Relaxed structures from a DFT study of the reaction Si-O + HF → Si-F + H-O of one molecule with one Si-O bond in amorphous SiO2 of ordinary density, built by bond switching

They can include metastable forms, forms that only their symmetry keeps from distorting, and reference structures, such as a clean host or a free molecule. Many lattices were held, and may come from another functional. Learned potentials proposed many of the starting structures, and made any amorphous part.

A cell of the film with the gas or its products, at a minimum along the reaction's path (1 F, 1 H, 72 O and 36 Si atoms), relaxed in r2SCAN+rVV10:
110
Lattice="11.6134 0.1651 0.2211 0.1657 11.8812 -0.0289 0.2211 -0.0281 11.6669" pbc="T T T"
Si 5.785 10.797 0.427
O 10.461 6.214 0.602
Si 1.073 9.655 0.943
Si 11.563 2.857 1.025
Si 9.489 5.036 1.09
O 11.604 8.619 1.066
O 11.169 1.311 1.246
O 4.447 2.241 1.221
O 7.189 11.116 1.152
O 2.443 9.029 1.486
O 4.753 10.265 1.539
O 1.328 3.015 1.586
O 10.401 3.813 1.623
O 6.436 4.308 1.562
F 3.672 5.446 1.551
H 3.76 6.361 1.765
O 9.662 11.326 1.949
O 0.597 10.761 2.012
Si 10.89 0.165 2.34
O 8.566 5.63 2.294
Si 8.135 11.646 2.331
Si 3.73 9.351 2.379
O 7.811 1.37 2.556
O 4.311 7.836 2.645
Si 4.224 2.078 2.802
Si 7.18 4.97 2.836
O 3.393 0.701 3.031
Si 1.73 3.51 3.077
O 1.419 5.076 3.217
O 3.303 3.281 3.35
O 6.198 6.052 3.504
O 6.488 8.666 3.536
O 5.575 2.024 3.687
Si 5.46 7.456 3.744
O 7.782 10.891 3.732
O 10.867 0.792 3.826
Si 7.18 2.182 3.817
O 7.541 3.758 3.847
O 11.45 7.291 3.752
O 9.049 8.556 3.817
O 3.373 10.124 3.779
O 0.882 2.64 4.165
Si 0.977 6.206 4.256
Si 7.722 9.372 4.272
Si 3.196 11.67 4.289
Si 10.101 7.633 4.59
Si 0.317 1.21 4.682
O 2.204 7.138 4.739
O 1.526 0.129 4.831
O 7.844 1.515 5.123
O 9.477 6.2 5.117
O 4.786 7.485 5.203
O 4.046 0.193 5.506
O 0.318 5.46 5.546
Si 3.341 7.269 5.888
O 10.573 8.453 5.912
O 7.445 9.265 5.862
O 11.139 1.587 6.298
Si 10.391 5.484 6.282
O 10.019 3.971 6.585
Si 7.658 1.118 6.674
O 3.372 5.85 6.675
Si 4.811 0.344 6.917
O 3.069 8.541 6.876
O 6.076 1.382 6.954
O 8.1 11.446 7.024
Si 7.093 10.177 7.155
O 5.571 10.746 7.18
Si 10.242 2.526 7.275
Si 10.782 7.964 7.437
O 8.751 1.944 7.526
O 10.254 6.43 7.6
O 0.731 7.832 7.581
O 4.124 3.575 7.895
O 3.809 0.916 8.045
Si 3.869 5.163 8.043
Si 1.997 8.683 8.092
O 9.949 8.982 8.354
O 5.224 5.925 8.531
O 7.23 9.334 8.503
O 1.537 10.185 8.51
O 10.997 2.657 8.691
Si 3.571 2.336 8.795
O 1.988 2.588 8.897
O 2.751 5.407 9.209
O 2.614 8.039 9.43
Si 0.575 2.125 9.493
O 0.677 0.54 9.744
Si 0.831 10.835 9.835
Si 10.148 9.141 9.948
Si 7.229 8.864 10.038
Si 5.647 6.235 10.071
O 6.831 7.313 10.108
Si 2.795 6.657 10.249
O 10.892 10.543 10.218
O 4.276 2.324 10.252
O 11.093 7.895 10.376
O 6.23 4.894 10.708
O 8.709 9.087 10.661
O 0.313 2.904 10.884
O 4.303 6.724 10.864
O 6.18 9.662 10.948
O 1.585 10.326 11.175
O 6.739 2.472 11.315
O 1.575 6.517 11.299
O 5.323 0.208 11.36
Si 5.247 1.813 11.44
O 8.697 4.411 11.611
Si 7.117 4.006 11.698
Si 11.706 7.304 11.754

A cell of the film with the gas or its products, at a minimum along the reaction's path (1 F, 1 H, 72 O and 36 Si atoms), relaxed in r2SCAN+rVV10:
110
Lattice="11.6134 0.1651 0.2211 0.1657 11.8812 -0.0289 0.2211 -0.0281 11.6669" pbc="T T T"
Si 5.79 10.81 0.322
O 10.605 6.048 0.881
Si 11.28 2.586 0.966
O 11.738 8.526 0.995
Si 1.101 9.627 0.98
O 7.205 11.08 1.03
O 10.841 1.047 1.135
O 4.413 2.179 1.106
Si 9.489 4.943 1.202
O 6.356 4.398 1.438
O 1.112 2.536 1.478
O 4.755 10.396 1.481
O 2.503 9.094 1.554
O 10.216 3.575 1.687
O 0.49 10.626 2.086
O 9.523 11.146 2.126
O 8.498 5.612 2.312
Si 7.995 11.578 2.327
Si 10.926 11.88 2.333
Si 3.819 9.465 2.396
O 7.614 1.301 2.495
Si 4.08 2.175 2.674
H 3.119 6.773 2.684
O 4.472 8.002 2.72
F 0.606 4.59 2.784
Si 7.08 4.964 2.777
Si 1.47 3.266 2.878
O 3.259 0.824 3.042
O 3.074 3.414 2.99
O 2.414 6.171 2.975
O 6.029 5.943 3.503
O 5.403 2.205 3.601
O 6.831 8.37 3.644
Si 7.02 2.181 3.726
O 7.481 3.723 3.73
O 11.753 7.696 3.698
O 7.522 10.842 3.698
O 10.842 0.734 3.794
Si 5.548 7.448 3.816
O 3.528 10.24 3.796
O 9.313 8.841 3.96
Si 1.405 6.707 4.11
O 0.926 2.475 4.174
Si 7.838 9.391 4.342
Si 3.216 11.752 4.306
Si 10.411 7.862 4.596
Si 0.304 1.066 4.674
O 1.683 11.884 4.829
O 7.641 1.488 5.032
O 9.887 6.34 4.952
O 2.26 7.731 5.048
O 0.783 5.549 5.103
O 4.908 7.589 5.288
O 4.064 0.358 5.493
Si 10.897 5.498 5.946
O 7.573 9.401 5.933
O 10.876 8.53 6.002
Si 3.488 7.457 6.054
O 10.476 3.973 6.197
O 11.113 1.442 6.276
Si 7.628 1.302 6.63
O 3.37 5.919 6.577
Si 4.83 0.457 6.913
O 6.059 1.544 7.018
Si 10.334 2.62 7.079
O 5.647 10.874 7.119
O 8.153 11.668 7.068
Si 7.188 10.359 7.178
O 8.752 2.276 7.264
O 3.403 8.545 7.269
O 10.837 6.259 7.382
Si 11.06 7.863 7.458
O 3.832 3.553 7.794
O 0.933 7.95 7.775
Si 3.744 5.156 7.943
O 3.775 0.914 8.045
Si 2.203 8.743 8.349
O 5.159 5.778 8.438
O 9.957 8.551 8.403
O 11.024 2.747 8.531
O 7.352 9.578 8.557
O 1.756 10.263 8.676
Si 3.489 2.319 8.8
O 1.929 2.425 9.141
O 2.641 5.505 9.093
Si 0.406 2.045 9.463
O 0.312 0.448 9.649
O 6.699 7.356 9.82
O 2.639 8.084 9.762
Si 5.66 6.147 9.931
Si 0.79 10.785 9.886
Si 10.167 8.803 9.982
Si 7.233 8.855 9.982
O 4.377 2.41 10.152
O 10.978 10.182 10.18
Si 2.809 6.568 10.313
O 6.432 4.885 10.517
O 11.039 7.535 10.488
O 8.706 8.87 10.669
O 4.341 6.449 10.86
O 6.167 9.591 10.931
O 11.597 2.927 11.071
O 5.381 0.211 11.197
Si 5.295 1.816 11.344
O 6.788 2.477 11.299
O 1.538 10.471 11.292
O 1.639 6.29 11.388
Si 7.175 4.022 11.63
O 8.751 4.421 11.63
Si 11.783 7.106 11.859

A cell of the film after the reaction (1 F, 1 H, 72 O and 36 Si atoms), relaxed in r2SCAN+rVV10:
110
Lattice="11.6134 0.1651 0.2211 0.1657 11.8812 -0.0289 0.2211 -0.0281 11.6669" pbc="T T T"
Si 11.571 7.13 0.209
Si 5.779 10.832 0.284
O 0.145 8.362 0.774
O 10.617 6.054 0.922
Si 11.238 2.554 0.961
Si 1.115 9.636 0.992
O 7.188 11.073 1.02
O 10.76 1.027 1.122
O 4.479 2.093 1.067
Si 9.497 4.944 1.227
O 1.088 2.458 1.449
O 6.372 4.339 1.416
O 4.665 10.558 1.409
O 2.52 9.108 1.559
O 10.244 3.586 1.728
O 0.473 10.629 2.089
O 9.495 11.114 2.175
O 8.476 5.604 2.312
H 2.534 5.874 2.339
Si 7.959 11.532 2.342
Si 10.895 11.868 2.334
Si 3.851 9.533 2.361
O 7.598 1.258 2.52
Si 4.11 2.158 2.623
F 0.823 4.663 2.601
O 4.701 8.195 2.638
Si 1.498 3.235 2.803
Si 7.051 4.949 2.762
O 3.102 3.422 2.863
O 3.234 0.862 3.039
O 2.649 6.355 3.163
O 5.946 5.91 3.428
O 0.185 7.533 3.471
O 5.397 2.206 3.589
Si 7.013 2.171 3.729
O 7.47 3.715 3.725
O 7.443 10.745 3.671
O 10.839 0.77 3.769
Si 5.561 7.444 3.781
O 6.988 8.163 3.805
O 3.516 10.278 3.773
O 9.389 8.919 4.004
O 0.911 2.535 4.126
Si 1.439 6.733 4.156
Si 3.208 11.781 4.299
Si 7.871 9.349 4.386
Si 0.296 1.115 4.645
Si 10.465 7.899 4.607
O 1.511 0.061 4.848
O 7.62 1.479 5.043
O 0.787 5.509 5.047
O 9.911 6.386 4.958
O 4.857 7.602 5.227
O 2.193 7.751 5.169
O 4.059 0.378 5.489
Si 10.914 5.511 5.931
O 10.959 8.539 6.017
O 7.622 9.44 5.978
Si 3.492 7.463 6.074
O 11.102 1.488 6.243
O 10.456 4 6.186
Si 7.612 1.334 6.646
O 3.387 5.917 6.579
Si 4.821 0.472 6.911
O 6.039 1.573 7.028
Si 10.321 2.648 7.068
O 5.655 10.896 7.111
O 8.153 11.716 7.11
Si 7.201 10.398 7.205
O 8.737 2.32 7.259
O 3.446 8.525 7.319
O 10.912 6.256 7.375
Si 11.108 7.861 7.472
O 3.765 3.544 7.786
O 0.956 7.965 7.843
Si 3.726 5.147 7.947
O 3.756 0.91 8.043
O 5.159 5.717 8.447
O 9.965 8.51 8.401
Si 2.241 8.749 8.391
O 11.025 2.752 8.516
O 7.36 9.642 8.599
O 1.794 10.273 8.703
Si 3.465 2.31 8.803
O 2.63 5.527 9.097
O 1.914 2.4 9.189
Si 0.378 2.03 9.464
O 0.271 0.432 9.634
O 6.669 7.375 9.751
O 2.661 8.095 9.814
Si 5.672 6.137 9.92
Si 0.787 10.777 9.891
Si 10.169 8.768 9.981
Si 7.228 8.855 9.988
O 4.387 2.427 10.132
O 10.992 10.142 10.169
Si 2.822 6.567 10.332
O 6.502 4.923 10.518
O 11.043 7.503 10.501
O 8.707 8.829 10.667
O 4.356 6.413 10.864
O 6.159 9.548 10.97
O 5.462 0.207 11.067
O 11.543 2.907 11.069
O 6.824 2.482 11.23
Si 5.342 1.801 11.278
O 1.526 10.493 11.306
O 1.66 6.28 11.426
Si 7.215 4.013 11.609
O 8.794 4.4 11.64

A cell of the film with the gas or its products, at a minimum along the reaction's path (1 F, 1 H, 72 O and 36 Si atoms), relaxed in r2SCAN+rVV10:
110
Lattice="11.4902 0.0023 0.0494 0.0017 11.7105 0.0344 0.0495 0.0341 11.5699" pbc="T T T"
O 2.61 5.873 0.226
O 4.984 4.177 0.294
O 0.73 7.641 0.283
Si 6.049 7.604 0.281
Si 1.278 2.073 0.4
Si 4.356 2.677 0.417
O 2.765 2.689 0.648
O 1.331 0.518 0.872
O 0.226 2.983 1.241
Si 8.171 4.197 1.226
Si 1.568 6.608 1.244
O 5.123 6.673 1.214
O 7.097 8.412 1.167
Si 6.821 1.509 1.49
O 5.256 1.999 1.62
O 7.952 2.652 1.601
Si 5.36 5.125 1.566
O 9.645 4.678 1.652
O 6.945 5.002 1.935
O 0.635 5.491 1.96
O 9.272 9.33 2.067
Si 11.117 4.228 2.157
O 2.403 7.472 2.35
Si 1.262 11.542 2.363
Si 7.834 8.742 2.542
O 2.173 10.194 2.528
O 11.203 11.098 2.643
O 7.146 0.54 2.713
O 4.362 4.67 2.723
O 0.175 8.507 2.804
Si 10.549 9.651 2.978
Si 1.745 8.731 3.136
O 1.733 0.987 3.345
O 7.947 7.437 3.488
O 7.056 9.815 3.452
O 10.903 3.781 3.708
Si 7.151 11.308 4.049
O 3.384 2.827 4.323
Si 4.198 4.216 4.252
O 10.099 9.624 4.519
O 8.342 3.697 4.598
Si 2.445 1.574 4.664
O 1.931 8.75 4.737
O 5.679 4.019 4.853
O 3.335 5.397 4.923
O 5.83 11.552 4.936
Si 9.915 3.581 4.987
Si 8.268 7.157 5.045
O 8.483 11.558 4.96
O 9.873 6.892 5.1
O 3.294 0.386 5.329
Si 7.123 4.311 5.501
O 7.421 5.894 5.572
Si 9.815 10.812 5.557
O 1.292 2.04 5.695
O 10.126 2.165 5.701
O 0.884 6.158 5.701
O 4.129 9.614 5.723
Si 4.532 11.189 5.809
O 11.186 11.643 5.77
O 7.859 8.388 6.019
Si 2.419 5.883 6.148
Si 2.759 8.836 6.129
O 10.314 4.606 6.175
Si 10.82 6.133 6.166
Si 11.405 1.426 6.324
O 2.979 7.322 6.667
O 7.144 3.601 6.958
O 9.574 10.136 6.998
O 2.449 4.697 7.243
Si 8.276 9.242 7.329
O 1.999 9.64 7.331
F 5.291 6.11 7.354
O 4.817 11.471 7.38
O 10.581 6.791 7.623
O 7.15 10.331 7.661
O 4.655 3.271 7.778
O 11.444 1.501 7.945
H 4.87 6.434 8.138
Si 6.204 3.335 8.242
Si 3.163 3.65 8.252
Si 5.723 10.543 8.34
O 2.403 2.242 8.363
O 5.117 9.044 8.535
O 8.599 8.298 8.587
Si 9.521 6.992 8.828
Si 1.72 9.941 8.91
Si 1.177 1.386 8.967
O 6.691 1.959 8.98
O 8.554 5.722 8.969
O 1.536 11.522 9.133
O 6.292 4.53 9.322
O 0.476 9.072 9.495
O 1.399 6.55 9.59
O 3.969 6.931 9.631
O 3.109 4.435 9.679
Si 4.269 8.535 9.806
O 5.808 11.292 9.758
O 2.94 9.43 9.86
Si 7.434 5.362 10.074
Si 6.083 1.091 10.214
Si 2.784 5.927 10.18
O 10.355 7.158 10.2
Si 0.392 7.646 10.279
O 0.852 2.041 10.417
O 4.701 1.847 10.644
O 6.845 6.72 10.738
O 8.109 4.434 11.201
O 5.125 8.717 11.151
O 7.008 0.95 11.545

A cell of the film after the reaction (1 F, 1 H, 72 O and 36 Si atoms), relaxed in r2SCAN+rVV10:
110
Lattice="11.4902 0.0023 0.0494 0.0017 11.7105 0.0344 0.0495 0.0341 11.5699" pbc="T T T"
O 4.99 4.12 0.175
O 2.575 5.789 0.21
O 0.741 7.629 0.214
Si 1.269 2.035 0.321
Si 4.358 2.625 0.311
H 8.398 8.09 0.325
Si 6.15 7.913 0.499
O 2.771 2.611 0.575
O 1.246 0.482 0.792
O 5.295 6.634 0.984
Si 8.121 4.15 1.114
O 0.23 2.962 1.156
Si 1.528 6.567 1.186
O 7.937 2.562 1.335
Si 6.807 1.409 1.36
Si 5.374 5.104 1.423
O 5.258 1.936 1.509
O 9.604 4.584 1.548
O 6.364 8.9 1.766
O 6.904 4.847 1.93
O 0.554 5.48 1.882
Si 11.083 4.188 2.067
O 8.978 9.199 2.14
O 2.283 7.448 2.334
Si 1.076 11.486 2.261
O 1.985 10.147 2.446
O 11.002 11.02 2.433
O 7.14 0.484 2.641
O 4.298 4.741 2.558
O 11.483 8.472 2.854
Si 7.532 8.85 2.862
Si 10.346 9.61 2.92
Si 1.581 8.701 3.094
O 1.507 0.908 3.294
O 10.898 3.768 3.628
O 7.622 7.428 3.628
O 3.303 2.756 4.029
Si 4.114 4.158 4.043
O 7.14 9.925 3.972
Si 7.137 11.516 4.151
O 8.341 3.681 4.424
Si 2.343 1.555 4.513
O 9.944 9.746 4.465
O 5.605 3.952 4.645
O 1.845 8.76 4.685
O 3.219 5.263 4.794
O 5.762 0.12 4.907
Si 9.899 3.598 4.9
O 8.481 0.139 4.976
O 9.743 6.868 5.026
Si 8.119 7.045 5.12
O 3.197 0.39 5.213
Si 7.057 4.15 5.32
O 4.124 9.652 5.518
Si 9.739 10.925 5.533
O 1.271 2.092 5.6
O 7.326 5.723 5.627
O 10.118 2.214 5.663
O 0.837 6.192 5.663
Si 4.465 11.242 5.711
O 11.157 11.673 5.75
Si 2.388 5.857 6.036
Si 2.8 8.817 6.001
O 10.264 4.64 6.088
Si 10.758 6.173 6.094
O 7.778 8.206 6.183
Si 11.4 1.468 6.266
O 3.088 7.275 6.438
O 7.065 3.217 6.649
O 9.463 10.172 6.925
O 2.457 4.72 7.184
Si 8.211 9.249 7.336
O 2.103 9.565 7.273
O 4.682 11.401 7.31
O 10.521 6.881 7.53
O 4.634 3.235 7.623
O 7.052 10.328 7.583
O 11.452 1.528 7.884
Si 6.196 3.001 7.99
Si 3.166 3.641 8.168
Si 5.6 10.449 8.241
O 2.413 2.227 8.276
O 5.069 8.922 8.393
O 8.613 8.406 8.649
O 6.572 1.608 8.747
O 8.565 5.766 8.839
Si 9.505 7.065 8.784
Si 1.809 9.908 8.844
Si 1.196 1.361 8.883
O 6.549 4.128 9.049
O 1.542 11.491 9.012
O 0.574 9.004 9.406
O 3.142 4.392 9.614
O 1.335 6.406 9.566
O 3.85 6.942 9.665
O 5.623 11.124 9.705
Si 7.408 5.212 9.799
Si 4.306 8.478 9.755
O 3.033 9.482 9.824
F 6.337 6.362 10.019
Si 5.992 0.912 10.108
O 10.359 7.175 10.144
Si 2.761 5.865 10.155
Si 0.418 7.597 10.205
O 0.869 2.011 10.333
O 4.692 1.801 10.531
O 5.263 8.72 11.02
O 8.015 4.59 11.132
O 6.937 0.777 11.433
O 7.718 7.565 11.593

A cell of the film with the gas or its products, at a minimum along the reaction's path (1 F, 1 H, 72 O and 36 Si atoms), relaxed in r2SCAN+rVV10:
110
Lattice="11.4902 0.0023 0.0494 0.0017 11.7105 0.0344 0.0495 0.0341 11.5699" pbc="T T T"
O 2.511 5.814 0.217
O 4.912 4.156 0.259
Si 5.999 7.61 0.25
O 0.716 7.683 0.252
Si 1.201 2.066 0.363
Si 4.271 2.666 0.403
O 2.683 2.678 0.646
O 1.242 0.508 0.828
O 5.024 6.667 1.117
O 0.143 2.99 1.181
Si 8.067 4.191 1.175
Si 1.501 6.606 1.214
O 7.029 8.381 1.187
Si 6.741 1.504 1.459
Si 5.272 5.136 1.516
O 5.174 1.979 1.6
O 7.857 2.657 1.601
O 9.552 4.671 1.567
O 6.86 5.021 1.885
O 0.519 5.52 1.909
Si 11.026 4.24 2.087
O 9.234 9.261 2.054
O 2.357 7.442 2.324
Si 1.2 11.513 2.311
Si 7.79 8.696 2.547
O 2.122 10.17 2.471
O 11.149 11.055 2.604
O 7.085 0.508 2.657
O 4.281 4.671 2.679
O 0.143 8.475 2.827
Si 10.505 9.61 2.963
Si 1.721 8.71 3.106
O 1.674 0.956 3.295
O 7.92 7.396 3.491
O 7.051 9.798 3.461
O 10.833 3.808 3.643
Si 7.132 11.305 4.011
F 5.09 7.675 4.083
Si 4.143 4.181 4.197
O 3.393 2.751 4.256
O 10.047 9.618 4.502
Si 2.416 1.528 4.603
O 8.307 3.743 4.571
H 4.976 8.431 4.646
O 1.957 8.756 4.703
O 5.633 4.034 4.794
Si 9.883 3.605 4.944
O 3.224 5.292 4.903
O 5.812 11.551 4.906
O 8.459 11.586 4.917
Si 8.178 7.158 5.062
O 9.783 6.914 5.158
O 3.245 0.308 5.25
Si 7.068 4.315 5.464
Si 9.773 10.817 5.527
O 1.283 2.015 5.647
O 10.111 2.179 5.632
O 7.33 5.902 5.626
O 0.832 6.232 5.686
O 4.174 9.566 5.674
O 11.145 11.642 5.749
Si 4.514 11.177 5.765
O 7.747 8.411 6.002
O 10.311 4.611 6.139
Si 2.353 5.868 6.116
Si 2.775 8.796 6.097
Si 10.774 6.151 6.174
Si 11.378 1.434 6.273
O 3.033 7.274 6.595
O 7.075 3.573 6.904
O 9.511 10.14 6.964
O 2.33 4.714 7.242
Si 8.212 9.254 7.307
O 2.043 9.61 7.298
O 4.756 11.456 7.337
O 10.563 6.777 7.646
O 4.581 3.36 7.701
O 7.103 10.353 7.661
O 11.411 1.531 7.893
Si 6.125 3.375 8.193
Si 3.088 3.677 8.228
O 2.377 2.242 8.328
Si 5.661 10.54 8.318
O 8.547 8.289 8.545
O 5.069 9.037 8.492
Si 9.487 7.005 8.831
Si 1.14 1.39 8.917
Si 1.723 9.944 8.87
O 6.582 2.016 8.97
O 8.547 5.717 8.982
O 1.498 11.525 9.048
O 6.22 4.64 9.19
O 0.473 9.072 9.434
O 1.333 6.534 9.575
O 3.048 4.433 9.663
O 3.891 6.95 9.697
O 5.731 11.317 9.718
Si 4.238 8.528 9.785
O 2.936 9.476 9.841
Si 7.37 5.378 10.034
Si 5.991 1.112 10.187
Si 2.725 5.926 10.175
O 10.308 7.222 10.202
Si 0.363 7.666 10.251
O 0.806 2.03 10.37
O 4.598 1.835 10.627
O 6.834 6.739 10.723
O 7.959 4.371 11.145
O 5.135 8.758 11.1
O 6.932 0.974 11.504

A cell of the film with the gas or its products, at a minimum along the reaction's path (1 F, 1 H, 72 O and 36 Si atoms), relaxed in r2SCAN+rVV10:
110
Lattice="11.4902 0.0023 0.0494 0.0017 11.7105 0.0344 0.0495 0.0341 11.5699" pbc="T T T"
O 2.534 5.838 0.222
O 4.917 4.193 0.254
Si 6.02 7.633 0.267
O 0.7 7.669 0.275
Si 1.225 2.066 0.376
Si 4.29 2.691 0.404
O 2.703 2.697 0.649
O 1.281 0.512 0.849
O 0.165 2.985 1.199
Si 8.114 4.203 1.163
Si 1.509 6.606 1.224
O 5.053 6.701 1.195
O 7.047 8.408 1.198
Si 6.763 1.534 1.483
Si 5.31 5.134 1.52
O 5.202 2.036 1.61
O 7.896 2.676 1.599
O 9.591 4.687 1.568
O 6.898 5.036 1.863
O 0.56 5.505 1.937
Si 11.053 4.235 2.105
O 9.274 9.216 2.07
O 2.379 7.447 2.323
Si 1.226 11.51 2.329
O 2.152 10.172 2.487
Si 7.807 8.718 2.566
O 11.173 11.044 2.603
O 7.089 0.566 2.704
O 4.325 4.705 2.697
H 4.555 7.529 2.706
O 0.181 8.47 2.857
Si 10.535 9.598 2.98
Si 1.76 8.716 3.136
O 1.688 0.949 3.323
O 7.863 7.416 3.52
F 4.721 8.019 3.501
O 7.102 9.848 3.456
O 10.84 3.802 3.657
Si 7.141 11.338 4.043
O 3.378 2.786 4.242
Si 4.156 4.195 4.211
O 10.059 9.631 4.513
Si 2.424 1.55 4.621
O 8.318 3.759 4.588
O 1.974 8.754 4.73
O 5.643 4.031 4.814
O 3.255 5.331 4.902
O 5.825 11.573 4.939
O 8.476 11.611 4.943
Si 9.893 3.612 4.964
O 9.791 6.898 5.124
Si 8.186 7.166 5.08
O 3.274 0.372 5.3
Si 7.078 4.322 5.484
Si 9.791 10.835 5.537
O 7.326 5.913 5.639
O 1.282 2.05 5.652
O 10.11 2.19 5.662
O 0.851 6.242 5.697
O 11.165 11.66 5.744
O 4.161 9.625 5.759
Si 4.526 11.204 5.807
O 7.797 8.409 6.042
Si 2.376 5.889 6.125
Si 2.809 8.812 6.119
O 10.33 4.623 6.151
Si 10.787 6.166 6.165
Si 11.389 1.447 6.286
O 3.059 7.283 6.616
O 7.09 3.581 6.924
O 9.538 10.166 6.98
O 2.361 4.716 7.234
Si 8.241 9.28 7.333
O 2.008 9.578 7.323
O 4.795 11.515 7.377
O 10.55 6.812 7.627
O 4.597 3.351 7.722
O 7.122 10.37 7.675
O 11.425 1.529 7.907
Si 6.141 3.37 8.212
Si 3.101 3.68 8.234
O 2.385 2.249 8.34
Si 5.683 10.566 8.337
O 5.087 9.064 8.521
O 8.577 8.337 8.59
Si 9.494 7.029 8.83
Si 1.154 1.388 8.93
Si 1.715 9.937 8.886
O 6.614 2.02 8.992
O 8.525 5.758 8.964
O 1.514 11.524 9.063
O 6.227 4.636 9.211
O 0.459 9.089 9.48
O 1.354 6.559 9.583
O 3.053 4.445 9.666
O 3.92 6.954 9.704
Si 4.245 8.538 9.795
O 5.767 11.32 9.753
O 2.929 9.462 9.858
Si 7.38 5.386 10.035
Si 6.02 1.118 10.21
Si 2.742 5.94 10.177
O 10.321 7.192 10.204
Si 0.365 7.668 10.269
O 0.823 2.027 10.386
O 4.627 1.852 10.638
O 6.82 6.722 10.76
O 8.008 4.387 11.133
O 5.126 8.757 11.129
O 6.95 0.985 11.536

A cell of the film with the gas or its products, at a minimum along the reaction's path (1 F, 1 H, 72 O and 36 Si atoms), relaxed in r2SCAN+rVV10:
110
Lattice="11.4902 0.0023 0.0494 0.0017 11.7105 0.0344 0.0495 0.0341 11.5699" pbc="T T T"
O 2.522 5.705 0.143
O 0.701 7.569 0.19
Si 6.106 7.71 0.163
O 4.917 4.207 0.299
Si 1.256 1.991 0.381
Si 4.319 2.694 0.37
O 2.724 2.671 0.569
O 1.389 0.472 0.939
O 5.152 6.768 1.048
Si 8.108 4.211 1.094
Si 1.516 6.499 1.139
O 7.174 8.479 1.07
O 0.188 2.898 1.21
Si 6.782 1.506 1.4
O 7.884 2.673 1.483
O 9.609 4.636 1.482
Si 5.346 5.242 1.484
O 5.217 1.991 1.562
O 6.929 5.051 1.841
O 0.562 5.43 1.896
Si 11.046 4.168 2.071
O 9.309 9.401 2.109
O 2.386 7.344 2.23
Si 1.396 11.455 2.414
Si 7.847 8.795 2.485
O 2.234 10.054 2.466
O 7.171 0.546 2.612
O 4.368 5.024 2.717
O 0.192 8.44 2.79
O 11.331 11.061 2.761
Si 10.613 9.624 3.019
Si 1.784 8.594 3.055
O 2.024 0.802 3.42
O 7.913 7.463 3.395
O 7.023 9.842 3.398
O 10.775 3.75 3.621
O 2.99 3.228 3.917
Si 7.183 11.344 3.969
Si 4.092 4.392 4.152
O 8.237 3.639 4.508
Si 2.475 1.845 4.562
O 10.178 9.557 4.565
O 5.538 3.932 4.739
O 2.064 8.509 4.657
O 8.549 11.532 4.84
Si 9.81 3.533 4.914
Si 8.197 7.113 4.943
O 5.917 11.693 4.898
O 9.792 6.79 4.997
O 3.387 5.517 5.071
O 3.467 10.589 5.136
O 3.752 1.377 5.432
Si 6.996 4.27 5.361
O 7.258 5.871 5.4
O 1.217 2.057 5.541
Si 9.833 10.788 5.535
O 10.064 2.119 5.624
O 0.815 6.049 5.693
Si 4.514 11.696 5.674
Si 2.909 9.243 5.818
O 11.191 11.623 5.8
O 7.836 8.325 5.955
F 4.26 8.407 6.029
O 10.195 4.552 6.115
Si 10.732 6.07 6.098
Si 2.277 5.629 6.24
Si 11.379 1.444 6.258
O 7.052 3.632 6.848
O 2.211 4.209 7.022
O 9.504 10.14 6.967
H 3.728 7.012 7.179
Si 8.213 9.223 7.249
O 2.129 9.53 7.211
O 4.724 11.41 7.247
O 2.796 6.768 7.269
O 10.497 6.796 7.521
O 7.065 10.304 7.519
O 4.611 3.258 7.676
O 11.465 1.592 7.874
Si 6.145 3.382 8.159
Si 3.095 3.483 8.172
Si 5.653 10.526 8.223
O 2.485 2.028 8.458
O 8.525 8.3 8.525
O 5.075 9.032 8.489
Si 9.46 6.998 8.744
Si 1.728 9.845 8.772
Si 1.135 1.284 8.93
O 6.679 2.049 8.936
O 8.509 5.712 8.853
O 1.366 11.398 8.954
O 6.188 4.659 9.154
O 0.513 8.923 9.323
O 3.083 4.429 9.491
O 1.295 6.387 9.544
O 5.764 11.356 9.597
O 3.889 6.981 9.77
Si 4.243 8.56 9.796
O 2.935 9.496 9.802
Si 7.363 5.417 9.951
Si 6.051 1.126 10.123
Si 2.737 5.876 10.098
O 10.289 7.151 10.119
Si 0.355 7.551 10.184
O 0.8 1.87 10.41
O 4.69 1.904 10.577
O 6.879 6.813 10.613
O 7.974 4.439 11.073
O 5.188 8.847 11.068
O 6.957 0.93 11.46
